Relaxed structures from a DFT study of Co on Pt's site in free-standing monolayer 1T-PtS2

They can include metastable forms and reference structures, such as a clean host or a free molecule. Learned potentials proposed many of the starting structures, and made any amorphous part.

A slab (CoPt24S50, charge -1), relaxed in r2SCAN+rVV10:
75
Lattice="17.6178 0 0 -8.8089 15.2574 0 0 0 18" pbc="T T F"
S -1.765 7.113 7.747
S 1.765 7.113 7.748
S -3.532 10.173 7.748
S 0 10.172 7.741
S 3.532 10.173 7.748
S -1.767 13.229 7.748
S 1.767 13.23 7.748
S 1.68 0.971 7.794
S 5.276 1.018 7.759
S 8.809 1.021 7.761
S 12.343 1.018 7.76
S 15.936 0.972 7.796
S 0 4.047 7.756
S 3.52 4.06 7.759
S 7.046 4.068 7.771
S 10.572 4.068 7.771
S 14.099 4.059 7.76
S 5.289 7.118 7.761
S 8.809 7.122 7.771
S 12.329 7.118 7.761
S 7.053 10.179 7.76
S 10.565 10.179 7.76
S -5.305 13.234 7.755
S 5.304 13.234 7.757
S 8.809 13.316 7.795
Co 0 0 9
Pt 3.483 0.001 8.999
Pt 7.039 0 9
Pt 10.579 0 9.001
Pt 14.135 0 9.002
Pt -1.742 3.018 9.001
Pt 1.742 3.018 8.999
Pt 5.275 3.045 9.009
Pt 8.809 3.05 9.013
Pt 12.343 3.045 9.01
Pt -3.519 6.096 9
Pt 0 6.091 8.989
Pt 3.52 6.096 8.999
Pt 7.046 6.104 9.013
Pt 10.572 6.104 9.013
Pt -5.289 9.162 9
Pt -1.763 9.154 8.987
Pt 1.763 9.154 8.987
Pt 5.289 9.162 9.001
Pt 8.809 9.166 9.011
Pt -7.067 12.24 9.001
Pt -3.535 12.212 8.99
Pt 0 12.208 8.987
Pt 3.534 12.212 8.991
Pt 7.067 12.24 9.002
S 0.001 1.942 10.205
S 3.505 2.024 10.244
S 14.113 2.024 10.246
S -1.755 5.079 10.241
S 1.756 5.079 10.24
S -3.52 8.139 10.239
S 0 8.136 10.229
S 3.52 8.14 10.239
S -5.289 11.198 10.241
S -1.764 11.19 10.229
S 1.763 11.19 10.229
S 5.289 11.198 10.241
S 8.809 11.21 10.246
S -3.534 14.24 10.24
S 0 14.236 10.239
S 3.533 14.239 10.241
S -7.128 14.287 10.206
S 7.128 14.287 10.207
S 7.042 2.028 10.252
S 10.576 2.028 10.252
S 5.277 5.084 10.252
S 8.809 5.086 10.259
S 12.341 5.084 10.252
S 7.044 8.145 10.253
S 10.574 8.145 10.253

A slab (CoPt24S50, charge -1, net moment 2 μB), relaxed in r2SCAN+rVV10:
75
Lattice="17.6178 0 0 -8.8089 15.2574 0 0 0 18" pbc="T T F"
S 12.321 1.021 7.739
S 15.777 1.063 7.661
S 0.004 4.055 7.742
S 14.085 4.077 7.739
S -1.766 7.116 7.746
S 1.767 7.114 7.744
S 0.002 10.171 7.742
S 3.532 10.17 7.744
S 1.763 13.229 7.745
S 5.299 13.226 7.742
S 1.726 0.966 7.815
S 5.277 1.02 7.766
S 8.805 1.025 7.755
S 3.524 4.058 7.764
S 7.041 4.07 7.772
S 10.56 4.075 7.759
S 5.289 7.118 7.762
S 8.805 7.125 7.772
S 12.324 7.119 7.755
S -3.528 10.174 7.76
S 7.057 10.176 7.763
S 10.565 10.178 7.765
S -5.289 13.226 7.787
S -1.765 13.226 7.76
S 8.836 13.28 7.815
Co 0 0 8.995
Pt 7.045 -0.001 9.007
Pt 10.573 0.001 8.995
Pt 14.109 0.009 8.968
Pt 1.748 3.028 9
Pt 5.277 3.047 9.017
Pt 15.856 3.034 8.969
Pt 8.806 3.052 9.01
Pt 12.332 3.052 8.988
Pt -3.523 6.1 8.995
Pt 0 6.093 8.984
Pt 3.52 6.096 9
Pt 7.044 6.105 9.015
Pt 10.569 6.106 9.01
Pt -5.285 9.157 9.007
Pt -1.759 9.152 8.992
Pt 1.765 9.153 8.986
Pt 5.289 9.161 9
Pt 8.809 9.164 9.017
Pt -7.046 12.223 9.031
Pt -3.522 12.205 9.013
Pt 0.004 12.205 8.992
Pt 3.532 12.211 8.984
Pt 7.061 12.23 8.999
Pt -5.3 15.248 9.032
S -0.026 1.975 10.182
S 10.575 2.031 10.242
S 14.099 2.032 10.214
S -1.755 5.079 10.235
S 1.753 5.08 10.237
S 12.337 5.084 10.242
S -3.514 8.138 10.247
S 0.005 8.132 10.229
S 3.52 8.139 10.239
S -1.75 11.182 10.243
S 1.769 11.188 10.229
S 5.286 11.2 10.236
S 0.004 14.232 10.247
S 3.533 14.238 10.235
S 7.086 14.292 10.181
S 3.509 2.031 10.258
S 7.046 2.028 10.256
S 5.277 5.087 10.257
S 8.808 5.087 10.259
S 7.042 8.144 10.257
S 10.575 8.141 10.256
S -5.276 11.181 10.262
S 8.805 11.203 10.258
S -6.968 14.195 10.339
S -3.512 14.237 10.262

A slab (CoPt24S50, charge -1), relaxed in HSE06:
75
Lattice="17.6268 0 0 -8.8134 15.2653 0 0 0 18" pbc="T T F"
S 1.693 0.978 7.806
S 5.278 1.02 7.781
S 8.814 1.024 7.784
S 12.349 1.02 7.781
S 15.933 0.978 7.806
S 0 4.048 7.776
S 3.523 4.061 7.78
S 7.05 4.07 7.797
S 10.577 4.07 7.797
S 14.104 4.061 7.781
S -1.767 7.115 7.765
S 1.767 7.115 7.765
S 5.294 7.121 7.783
S 8.814 7.125 7.797
S 12.333 7.121 7.784
S -3.535 10.178 7.765
S 0 10.177 7.755
S 3.535 10.178 7.765
S 7.058 10.184 7.781
S 10.569 10.184 7.781
S -5.308 13.241 7.775
S -1.769 13.238 7.765
S 1.769 13.238 7.766
S 5.308 13.241 7.776
S 8.813 13.31 7.806
Co 0 0 9.001
Pt 3.486 0 9
Pt 7.042 0 9
Pt 10.585 0 9
Pt 14.141 0 9.001
Pt -1.743 3.019 9.001
Pt 1.743 3.019 9
Pt 5.277 3.047 9.013
Pt 12.35 3.047 9.013
Pt 8.814 3.051 9.018
Pt -3.521 6.098 9
Pt 0 6.094 8.987
Pt 3.521 6.098 9
Pt 7.049 6.107 9.018
Pt 10.578 6.107 9.018
Pt -5.292 9.167 9
Pt -1.764 9.158 8.982
Pt 1.764 9.158 8.982
Pt 5.293 9.167 9
Pt 8.814 9.172 9.013
Pt -7.07 12.246 9
Pt -3.536 12.219 8.987
Pt 0 12.214 8.982
Pt 3.536 12.219 8.988
Pt 7.07 12.246 9.001
S 0 1.956 10.195
S 3.506 2.024 10.225
S 7.045 2.028 10.235
S 10.582 2.028 10.235
S 14.121 2.024 10.226
S -1.756 5.082 10.22
S 1.756 5.082 10.219
S 5.278 5.087 10.235
S 8.813 5.088 10.245
S 12.349 5.087 10.235
S -3.52 8.145 10.216
S 0 8.14 10.203
S 3.52 8.145 10.216
S 7.047 8.15 10.235
S 10.58 8.15 10.235
S -5.291 11.204 10.219
S -1.764 11.195 10.203
S 1.764 11.195 10.203
S 5.291 11.204 10.22
S 8.814 11.217 10.225
S -3.535 14.245 10.219
S 0 14.241 10.217
S 3.535 14.245 10.22
S -7.12 14.288 10.195
S 7.12 14.288 10.196

A slab (CoPt24S50, charge -2, net moment 1 μB), relaxed in r2SCAN+rVV10:
75
Lattice="17.6178 0 0 -8.8089 15.2574 0 0 0 18" pbc="T T F"
S -1.752 7.116 7.726
S 1.75 7.116 7.726
S -3.527 10.183 7.727
S -0.001 10.171 7.726
S 3.524 10.182 7.728
S -1.773 13.219 7.726
S 1.771 13.219 7.728
S 1.681 0.971 7.792
S 5.273 1.025 7.762
S 8.808 1.02 7.765
S 12.343 1.025 7.763
S 15.936 0.971 7.792
S -0.001 4.044 7.75
S 3.523 4.055 7.762
S 7.045 4.069 7.79
S 10.571 4.069 7.79
S 14.093 4.055 7.762
S 5.287 7.12 7.763
S 8.808 7.122 7.79
S 12.33 7.12 7.763
S 7.058 10.179 7.762
S 10.558 10.179 7.762
S -5.308 13.236 7.751
S 5.307 13.237 7.751
S 8.809 13.317 7.792
Co -0.001 0 8.999
Pt 3.483 0.001 8.999
Pt 7.039 0 9
Pt 10.577 0 9
Pt 14.133 0.001 9
Pt -1.743 3.018 8.999
Pt 1.741 3.017 8.999
Pt 5.274 3.046 9.019
Pt 8.809 3.041 9.028
Pt 12.342 3.046 9.02
Pt -3.521 6.097 9
Pt -0.001 6.091 8.979
Pt 3.52 6.097 8.999
Pt 7.037 6.109 9.028
Pt 10.581 6.109 9.028
Pt -1.772 9.149 8.972
Pt 1.77 9.15 8.972
Pt -5.289 9.161 8.999
Pt 5.289 9.161 9
Pt 8.808 9.167 9.02
Pt -7.067 12.241 9
Pt -3.534 12.213 8.98
Pt -0.001 12.219 8.972
Pt 3.534 12.213 8.98
Pt 7.066 12.241 9
S -0.001 1.942 10.206
S 3.501 2.022 10.248
S 14.116 2.022 10.248
S -1.75 5.08 10.237
S 1.749 5.079 10.237
S -3.522 8.139 10.235
S 0 8.136 10.21
S 3.521 8.139 10.234
S -5.286 11.203 10.237
S -1.763 11.19 10.21
S 1.762 11.19 10.21
S 5.285 11.203 10.238
S 8.809 11.215 10.248
S -3.536 14.234 10.237
S -0.001 14.239 10.237
S 3.535 14.234 10.237
S -7.129 14.287 10.206
S 7.127 14.288 10.207
S 7.037 2.04 10.272
S 10.58 2.04 10.273
S 5.286 5.075 10.273
S 8.809 5.085 10.274
S 12.331 5.074 10.274
S 7.055 8.144 10.272
S 10.562 8.145 10.271

A slab (CoPt24S50, charge -2, net moment 3 μB), relaxed in r2SCAN+rVV10:
75
Lattice="17.6178 0 0 -8.8089 15.2574 0 0 0 18" pbc="T T F"
S 1.809 1.045 7.738
S 8.808 1.032 7.75
S 12.326 1.027 7.749
S 15.81 1.045 7.736
S 14.082 4.07 7.75
S -1.768 7.115 7.748
S 1.769 7.115 7.748
S -3.531 10.169 7.748
S 0 10.172 7.736
S 3.531 10.168 7.747
S -1.763 13.232 7.748
S 1.763 13.232 7.747
S 8.809 13.168 7.737
S 5.292 1.028 7.752
S 0.001 4.06 7.762
S 3.536 4.07 7.752
S 7.051 4.071 7.768
S 10.567 4.071 7.767
S 5.298 7.112 7.75
S 8.809 7.116 7.767
S 12.32 7.113 7.75
S 7.053 10.159 7.75
S 10.566 10.16 7.751
S -5.293 13.228 7.762
S 5.293 13.227 7.759
Co 0 0 8.993
Pt 3.512 0 9.001
Pt 7.048 0 9
Pt 10.57 0 8.999
Pt 14.106 0 8.998
Pt -1.756 3.042 8.999
Pt 1.757 3.042 9.001
Pt 5.282 3.049 9.008
Pt 12.337 3.049 9.005
Pt 8.809 3.051 9.013
Pt -3.524 6.104 8.999
Pt 0 6.099 8.993
Pt 3.524 6.104 9
Pt 7.047 6.103 9.013
Pt 10.571 6.103 9.013
Pt -5.285 9.154 9
Pt -1.762 9.155 8.987
Pt 1.762 9.155 8.987
Pt 5.285 9.154 9
Pt 8.809 9.159 9.007
Pt -7.053 12.216 9
Pt -3.527 12.208 8.994
Pt 0 12.207 8.987
Pt 3.527 12.208 8.992
Pt 7.053 12.215 8.998
S 3.516 2.03 10.24
S 14.102 2.029 10.237
S -1.756 5.097 10.248
S 1.756 5.098 10.249
S -3.511 8.145 10.25
S 0 8.142 10.233
S 3.511 8.145 10.25
S -5.273 11.188 10.249
S -1.758 11.187 10.233
S 1.758 11.187 10.232
S 5.273 11.189 10.247
S 8.809 11.198 10.238
S -3.517 14.23 10.249
S 0.001 14.226 10.249
S 3.518 14.23 10.246
S 7.046 2.026 10.252
S 10.573 2.026 10.251
S 0 2.089 10.262
S 5.278 5.089 10.253
S 8.809 5.086 10.264
S 12.341 5.088 10.251
S 7.04 8.143 10.252
S 10.578 8.143 10.252
S -7.001 14.213 10.262
S 7 14.213 10.26

A slab (CoPt24S50, charge +2, net moment 1 μB), relaxed in HSE06:
75
Lattice="17.6268 0 0 -8.8134 15.2653 0 0 0 18" pbc="T T F"
S 5.285 1.012 7.582
S 8.839 0.992 7.602
S 7.031 4.069 7.566
S 10.578 4.07 7.552
S 5.254 7.143 7.614
S 8.805 7.142 7.566
S 12.374 7.115 7.602
S -3.502 10.163 7.624
S 10.58 10.182 7.582
S -5.277 13.224 7.578
S -1.739 13.217 7.624
S 1.696 0.996 7.653
S 12.398 0.95 7.662
S 15.853 1.025 7.654
S -0.048 4.011 7.72
S 3.471 4.056 7.658
S 14.189 4.054 7.662
S -1.743 7.103 7.676
S 1.733 7.11 7.661
S 0.012 10.17 7.668
S 3.523 10.209 7.661
S 7.037 10.231 7.658
S 1.791 13.224 7.676
S 5.316 13.302 7.72
S 8.798 13.299 7.653
Pt 7.054 -0.001 8.821
Pt 1.776 3.043 8.828
Pt 5.284 3.055 8.807
Pt 8.809 3.054 8.789
Pt 12.323 3.062 8.808
Pt 7.048 6.108 8.796
Pt 10.573 6.109 8.789
Pt -5.285 9.157 8.821
Pt 8.809 9.162 8.807
Pt -7.047 12.221 8.803
Pt -3.518 12.208 8.828
Pt 7.066 12.206 8.828
Co -8.794 15.255 8.767
Pt -5.293 15.258 8.803
Pt 10.589 0.001 8.873
Pt -3.52 6.095 8.873
Pt -0.011 6.08 8.911
Pt 3.525 6.097 8.853
Pt -1.758 9.152 8.878
Pt 1.767 9.157 8.884
Pt 5.296 9.164 8.852
Pt 0.008 12.212 8.878
Pt 3.543 12.235 8.911
Pt 14.137 0.065 8.988
Pt 15.826 2.99 8.988
S 7.041 2.053 10.016
S 10.56 2.073 10.034
S 8.805 5.093 10.003
S 12.298 5.084 10.034
S 10.556 8.141 10.016
S -5.3 11.2 10.034
S -7.091 14.271 9.975
S -3.536 14.256 10.034
S 3.516 2.017 10.054
S 13.986 2.102 10.146
S 1.77 5.027 10.097
S 5.312 5.084 10.054
S -3.548 8.138 10.076
S 0.008 8.13 10.111
S 3.556 8.124 10.073
S 7.067 8.123 10.054
S -1.773 11.201 10.083
S 1.777 11.193 10.111
S 5.345 11.219 10.097
S 8.825 11.212 10.054
S -0.008 14.269 10.076
S -1.78 5.076 10.165
S 3.528 14.269 10.165
S -0.519 1.492 10.448
S 7.263 14.969 10.447

A slab (CoPt24S50, charge +1), relaxed in HSE06:
75
Lattice="17.6268 0 0 -8.8134 15.2653 0 0 0 18" pbc="T T F"
S 5.28 1.009 7.772
S 8.809 1.006 7.771
S 12.339 1.008 7.77
S -0.003 4.081 7.781
S 3.512 4.071 7.772
S 7.043 4.069 7.752
S 10.576 4.068 7.751
S 14.108 4.071 7.77
S -1.759 7.128 7.792
S 1.751 7.128 7.793
S 5.274 7.129 7.771
S 8.809 7.128 7.751
S 12.345 7.13 7.769
S -3.522 10.182 7.793
S -0.004 10.177 7.802
S 3.514 10.181 7.793
S 7.041 10.185 7.77
S 10.578 10.186 7.77
S -5.283 13.225 7.781
S -1.767 13.222 7.794
S 1.759 13.221 7.793
S 5.275 13.225 7.78
S 1.691 0.978 7.889
S 15.929 0.978 7.889
S 8.81 13.308 7.887
Pt 3.525 0.001 9.008
Pt 7.048 0 9.002
Pt 10.572 0 9.001
Pt 14.095 0.001 9.006
Co 17.624 -0.001 9.031
Pt 1.761 3.055 9.007
Pt 5.287 3.054 8.985
Pt 8.81 3.053 8.978
Pt 12.333 3.054 8.983
Pt 15.858 3.055 9.006
Pt -0.004 6.108 9.019
Pt 3.522 6.107 9.001
Pt 7.047 6.106 8.978
Pt 10.572 6.106 8.977
Pt 14.097 6.107 9
Pt -1.767 9.159 9.022
Pt 1.759 9.159 9.022
Pt 5.284 9.159 9.001
Pt 8.809 9.157 8.983
Pt 12.335 9.159 9
Pt -3.527 12.211 9.019
Pt -0.004 12.212 9.022
Pt 3.519 12.211 9.019
Pt 7.046 12.209 9.006
Pt 10.572 12.21 9.007
S -0.004 1.963 10.123
S -7.117 14.283 10.126
S 7.11 14.283 10.123
S 3.534 2.043 10.231
S 7.048 2.044 10.209
S 10.572 2.044 10.208
S 14.085 2.042 10.229
S -1.774 5.084 10.235
S 1.765 5.084 10.236
S 5.292 5.085 10.209
S 8.81 5.089 10.198
S 12.327 5.085 10.207
S -3.54 8.135 10.228
S -0.004 8.138 10.248
S 3.531 8.136 10.23
S 7.054 8.136 10.208
S 10.565 8.136 10.207
S -5.3 11.191 10.235
S -1.77 11.196 10.249
S 1.761 11.196 10.249
S 5.291 11.191 10.235
S 8.809 11.18 10.229
S -3.529 14.255 10.236
S -0.004 14.259 10.23
S 3.522 14.255 10.235

A slab (CoPt24S50, charge +1, net moment 2 μB), relaxed in HSE06:
75
Lattice="17.6268 0 0 -8.8134 15.2653 0 0 0 18" pbc="T T F"
S 1.855 1.134 7.504
S 8.817 1.036 7.598
S 12.328 1.003 7.627
S 15.769 0.991 7.634
S 5.321 1.057 7.571
S 7.046 4.137 7.614
S 10.575 4.111 7.598
S 10.594 10.157 7.637
S -5.256 13.225 7.555
S -1.733 13.228 7.624
S 8.81 13.229 7.621
S 14.217 4.034 7.734
S 3.512 4.113 7.681
S -1.738 7.081 7.735
S 1.738 7.111 7.73
S 12.393 7.105 7.676
S 5.277 7.201 7.711
S 8.812 7.186 7.662
S -3.492 10.147 7.654
S 0.016 10.158 7.705
S 3.535 10.209 7.74
S 1.777 13.22 7.686
S -0.051 3.991 7.77
S 7.048 10.314 7.779
S 5.3 13.272 7.757
Co 0.06 0.02 8.571
Pt 3.539 0.023 8.753
Pt 7.051 0.016 8.822
Pt 1.819 3.072 8.813
Pt 5.303 3.087 8.826
Pt 8.807 3.084 8.819
Pt 12.315 3.069 8.84
Pt -7.017 12.224 8.804
Pt -3.51 12.215 8.829
Pt 10.55 0.016 8.863
Pt -3.501 6.069 8.942
Pt 3.536 6.121 8.922
Pt 10.582 6.128 8.863
Pt 7.058 6.152 8.885
Pt -1.751 9.142 8.919
Pt -5.266 9.156 8.879
Pt 1.767 9.158 8.945
Pt 8.827 9.207 8.908
Pt 0 12.213 8.895
Pt 14.031 0.041 8.951
Pt 15.83 2.908 9.029
Pt -0.006 6.058 8.968
Pt 5.306 9.22 8.966
Pt 3.524 12.241 8.957
Pt 7.098 12.319 8.97
S -7.078 14.306 9.888
S 3.538 2.021 10.032
S 7.045 2.061 10.033
S 10.547 2.073 10.045
S -3.539 14.263 10.025
S 5.319 5.098 10.114
S 8.815 5.107 10.07
S 12.307 5.075 10.101
S -3.527 8.127 10.133
S 10.582 8.158 10.097
S -5.273 11.219 10.056
S -1.776 11.206 10.102
S 8.885 11.265 10.126
S -0.026 14.272 10.085
S 13.967 2.058 10.156
S -1.757 5.011 10.221
S 1.78 5.031 10.155
S 0.006 8.121 10.163
S 3.55 8.146 10.158
S 7.08 8.171 10.156
S 1.752 11.204 10.155
S 5.325 11.28 10.203
S 3.452 14.288 10.165
S 16.967 1.014 10.496
S 6.875 14.59 10.469

A slab (CoPt24S50, charge -1, net moment 2 μB), relaxed in HSE06:
75
Lattice="17.6268 0 0 -8.8134 15.2653 0 0 0 18" pbc="T T F"
S 15.767 1.074 7.671
S 1.747 0.981 7.824
S 5.285 1.024 7.784
S 8.811 1.027 7.776
S 12.325 1.022 7.762
S 0.005 4.061 7.763
S 3.53 4.063 7.783
S 7.047 4.073 7.794
S 10.565 4.077 7.781
S 14.091 4.081 7.762
S -1.768 7.12 7.764
S 1.769 7.118 7.763
S 5.294 7.121 7.783
S 8.81 7.126 7.794
S 12.33 7.122 7.776
S -3.531 10.179 7.777
S 0.001 10.176 7.76
S 3.534 10.174 7.763
S 7.06 10.177 7.784
S 10.569 10.176 7.784
S -5.293 13.233 7.808
S -1.767 13.234 7.777
S 1.763 13.236 7.765
S 5.299 13.231 7.763
S 8.837 13.263 7.826
Co 0 0 8.999
Pt 7.049 -0.001 9.005
Pt 10.578 0.001 8.996
Pt 14.111 0.009 8.969
Pt 1.753 3.036 9
Pt 5.282 3.05 9.017
Pt 15.862 3.041 8.968
Pt 8.811 3.054 9.012
Pt 12.338 3.054 8.99
Pt -3.525 6.104 8.996
Pt 0 6.099 8.983
Pt 3.523 6.101 9
Pt 7.048 6.108 9.017
Pt 10.574 6.108 9.012
Pt -5.288 9.161 9.005
Pt -1.761 9.157 8.989
Pt 1.765 9.158 8.984
Pt 5.291 9.164 9.001
Pt 8.813 9.166 9.017
Pt -7.048 12.225 9.032
Pt -3.524 12.212 9.011
Pt 0.003 12.212 8.989
Pt 3.531 12.216 8.984
Pt 7.061 12.23 9.001
Pt -5.298 15.257 9.032
S -0.024 2.001 10.174
S 3.514 2.035 10.237
S 7.05 2.029 10.236
S 10.581 2.031 10.224
S 14.107 2.033 10.192
S -1.755 5.089 10.217
S 1.753 5.088 10.217
S 5.28 5.091 10.238
S 8.813 5.089 10.241
S 12.345 5.087 10.224
S -3.516 8.144 10.224
S 0.004 8.139 10.207
S 3.52 8.145 10.218
S 7.044 8.148 10.238
S 10.582 8.145 10.237
S -5.277 11.185 10.239
S -1.751 11.188 10.22
S 1.767 11.193 10.207
S 5.284 11.203 10.217
S 8.809 11.205 10.238
S -3.511 14.243 10.239
S 0.003 14.239 10.225
S 3.528 14.241 10.217
S 7.067 14.285 10.175
S -6.954 14.192 10.329

A slab (CoPt24S50, charge +2, net moment 1 μB), relaxed in rev-vdW-DF2:
75
Lattice="17.756 0 0 -8.878 15.3771 0 0 0 18" pbc="T T F"
S 5.328 1.025 7.583
S 8.904 1.007 7.622
S 7.088 4.101 7.593
S 10.663 4.095 7.589
S 5.295 7.195 7.633
S 8.871 7.189 7.593
S 12.459 7.163 7.623
S -3.533 10.238 7.632
S 10.654 10.251 7.583
S -5.313 13.319 7.575
S -1.755 13.318 7.632
S 1.681 0.982 7.685
S 12.496 0.962 7.68
S 16.024 1 7.683
S -0.056 4.043 7.708
S 3.503 4.088 7.666
S 14.293 4.075 7.68
S -1.761 7.157 7.681
S 1.744 7.161 7.664
S 0.008 10.247 7.671
S 3.549 10.287 7.664
S 7.09 10.299 7.666
S 1.8 13.325 7.681
S 5.349 13.404 7.708
S 8.868 13.431 7.686
Pt 1.762 3.055 8.833
Pt 5.31 3.079 8.839
Pt 8.875 3.077 8.839
Pt 7.095 6.155 8.842
Pt 10.651 6.153 8.839
Pt 8.867 9.239 8.839
Pt -7.1 12.317 8.812
Pt 7.113 12.324 8.832
Co -8.843 15.358 8.766
Pt -5.339 15.367 8.813
Pt 7.103 0.004 8.852
Pt 10.671 0.003 8.903
Pt 12.425 3.078 8.858
Pt -0.014 6.121 8.931
Pt 3.543 6.135 8.882
Pt 14.211 6.135 8.903
Pt -1.775 9.221 8.903
Pt 1.779 9.225 8.907
Pt 5.337 9.242 8.881
Pt 12.426 9.225 8.852
Pt -3.547 12.3 8.856
Pt 0.005 12.304 8.903
Pt 3.57 12.329 8.931
Pt 14.265 0.051 9.017
Pt 15.966 2.999 9.017
S -7.16 14.386 10.004
S 3.521 2.023 10.092
S 7.083 2.067 10.073
S 10.643 2.081 10.101
S 1.767 5.063 10.145
S 5.339 5.12 10.112
S 8.867 5.132 10.073
S 12.397 5.12 10.101
S -3.574 8.198 10.127
S 3.575 8.188 10.12
S 7.114 8.194 10.112
S 10.629 8.211 10.073
S -5.344 11.284 10.079
S -1.787 11.284 10.131
S 5.377 11.315 10.145
S 8.887 11.317 10.092
S -3.565 14.363 10.079
S -0.008 14.374 10.126
S 14.113 2.103 10.207
S -1.788 5.107 10.208
S 0.006 8.19 10.153
S 1.789 11.278 10.153
S 3.561 14.372 10.208
S -0.452 1.498 10.425
S 7.355 15.02 10.424

A slab (CoPt24S50, charge +1, net moment 2 μB), relaxed in r2SCAN+rVV10:
75
Lattice="17.6178 0 0 -8.8089 15.2574 0 0 0 18" pbc="T T F"
S 5.278 1.009 7.749
S 12.341 1.008 7.749
S 7.041 4.066 7.74
S 10.577 4.066 7.74
S 14.106 4.066 7.749
S 8.809 7.127 7.74
S 10.574 10.183 7.75
S 1.696 0.98 7.826
S 8.809 1.006 7.751
S 15.921 0.98 7.823
S 0 4.069 7.752
S 3.512 4.067 7.75
S -1.755 7.121 7.766
S 1.756 7.122 7.767
S 5.275 7.127 7.753
S 12.343 7.126 7.751
S -3.52 10.176 7.766
S 0 10.172 7.78
S 3.519 10.176 7.767
S 7.043 10.184 7.751
S -5.286 13.223 7.752
S -1.764 13.217 7.766
S 1.764 13.217 7.766
S 5.285 13.223 7.753
S 8.808 13.298 7.826
Co 0 0 8.999
Pt 3.514 0.001 8.999
Pt 7.043 0 8.999
Pt 10.575 0 8.999
Pt 14.104 0.001 9
Pt -1.757 3.042 8.999
Pt 1.756 3.043 8.999
Pt 5.28 3.049 8.987
Pt 8.809 3.05 8.984
Pt 12.338 3.048 8.986
Pt -3.521 6.099 8.999
Pt 0 6.097 9.013
Pt 3.521 6.099 9.001
Pt 7.045 6.104 8.985
Pt 10.572 6.104 8.985
Pt -5.288 9.159 9
Pt -1.764 9.153 9.015
Pt 1.763 9.154 9.016
Pt 5.287 9.158 9.001
Pt 8.809 9.161 8.987
Pt -7.053 12.215 8.999
Pt -3.529 12.209 9.012
Pt 0 12.208 9.015
Pt 3.528 12.209 9.013
Pt 7.051 12.215 9
S -0.001 1.958 10.174
S 3.523 2.035 10.248
S 7.046 2.04 10.233
S 10.573 2.04 10.233
S 14.095 2.034 10.248
S -1.766 5.074 10.249
S 1.765 5.074 10.25
S 5.29 5.081 10.234
S 8.809 5.086 10.22
S 12.328 5.081 10.233
S -3.535 8.131 10.247
S 3.533 8.131 10.249
S 7.053 8.136 10.234
S 10.565 8.136 10.233
S -5.298 11.192 10.249
S 8.809 11.189 10.248
S 3.532 14.25 10.249
S -7.113 14.279 10.171
S -3.532 14.25 10.248
S 0 14.253 10.247
S 7.113 14.279 10.172
S -0.001 8.131 10.26
S -1.768 11.192 10.26
S 1.767 11.192 10.26
S 5.297 11.192 10.251

A slab (CoPt24S50, charge +1, net moment 2 μB), relaxed in rev-vdW-DF2:
75
Lattice="17.756 0 0 -8.878 15.3771 0 0 0 18" pbc="T T F"
S 5.32 1.017 7.746
S 12.438 1.016 7.747
S 3.54 4.098 7.747
S 7.097 4.098 7.739
S 10.66 4.098 7.739
S 14.217 4.098 7.747
S 8.878 7.183 7.739
S 7.098 10.263 7.748
S 10.657 10.263 7.747
S 1.699 0.982 7.834
S 8.878 1.012 7.751
S 16.057 0.982 7.832
S 0 4.099 7.754
S -1.768 7.176 7.768
S 1.769 7.176 7.769
S 5.315 7.183 7.753
S 12.441 7.183 7.752
S -3.547 10.257 7.768
S 0 10.251 7.783
S 3.547 10.257 7.769
S -5.328 13.327 7.754
S -1.779 13.32 7.768
S 1.779 13.32 7.768
S 5.328 13.328 7.755
S 8.877 13.414 7.834
Co 0.001 -0.001 8.999
Pt 3.538 0.001 8.999
Pt 7.096 0 8.999
Pt 10.66 0 8.999
Pt 14.218 0 9
Pt -1.769 3.063 8.999
Pt 1.769 3.064 8.999
Pt 5.321 3.072 8.984
Pt 8.878 3.073 8.982
Pt 12.436 3.071 8.983
Pt -3.548 6.145 8.999
Pt 0 6.143 9.016
Pt 3.548 6.145 9.001
Pt 7.1 6.152 8.983
Pt 10.656 6.152 8.982
Pt -5.33 9.232 8.999
Pt -1.778 9.225 9.017
Pt 1.777 9.225 9.018
Pt 5.33 9.232 9.001
Pt 8.878 9.234 8.984
Pt -7.109 12.313 8.999
Pt -3.557 12.305 9.015
Pt 0 12.304 9.017
Pt 3.557 12.305 9.016
Pt 7.108 12.313 9
S 0 1.962 10.166
S 3.55 2.05 10.246
S 14.207 2.05 10.246
S 7.1 2.057 10.231
S 10.657 2.056 10.231
S 5.331 5.119 10.232
S 8.878 5.126 10.217
S 12.425 5.119 10.231
S -3.563 8.194 10.247
S 3.562 8.194 10.248
S 7.11 8.201 10.232
S 10.647 8.201 10.232
S 8.878 11.278 10.246
S -7.179 14.396 10.163
S 0 14.366 10.246
S 7.179 14.397 10.164
S -1.779 5.114 10.252
S 1.779 5.114 10.252
S -0.001 8.195 10.261
S -5.338 11.279 10.252
S -1.781 11.28 10.261
S 1.781 11.28 10.261
S 5.338 11.279 10.253
S -3.559 14.361 10.251
S 3.559 14.361 10.252
